Orthorhombic LiPbAlP2 from first principles

LiPbAlP2 was built from CuPbAlAs2 (Pmmm; itself a randomly generated crystal) by replacing Cu by Li, then replacing As by P.

Method
The geometry is from LDA (VASP, 520 eV cutoff) under symmetry constraints. Values from the machine-learned potential PET-OMAD-S follow a separate relaxation.

Computing times, on virtual CPUs of a shared server
Method | k-points | One run
LDA (VASP) | 11×9×6 | 4.4 min on 1 CPU
r2SCAN (VASP) | 11×9×6 | 25 min on 1 CPU
PET-OMAD-S | n/a | under 1 s on 1 CPU
One run is the wall time to compute the 5-atom cell from scratch, at fixed geometry with those k-points, plus any analysis of its bands, orbitals and charges, which differs between methods.

A machine-learned potential finds that this structure, once disturbed, distorts and gains at least 170 meV per atom. The density of states is a broadened average over interpolated bands, and can be 20% or more from the value at the Fermi level itself. The formation energy's elemental references include orthorhombic P.

Structure
The crystal is orthorhombic, Pmmm (No. 47), with a = 3.629 Å, b = 4.725 Å, c = 6.585 Å. Its sites are Al 1f (1/2, 1/2, 0); Li 1h (1/2, 1/2, 1/2); P 2r (0, 1/2, 0.234); Pb 1c (0, 0, 1/2).

Properties
Property | Method and value
Formation energy (eV/atom) | LDA gives −0.039, PET-OMAD-S gives −0.023
Volume per atom (Å³) | LDA gives 22.58, PET-OMAD-S gives 23.62
Density of states at E_F (states/eV per atom) | LDA gives 0.39
Highest phonon at Γ (cm⁻¹) | PET-OMAD-S gives 451

It has no band gap in LDA, and the states at the Fermi level are mainly P p.

Stability
At 0 K, local-orbital PBEsol in the program SIESTA finds it unstable, with imaginary vibration at the zone centre (down to 25i cm⁻¹).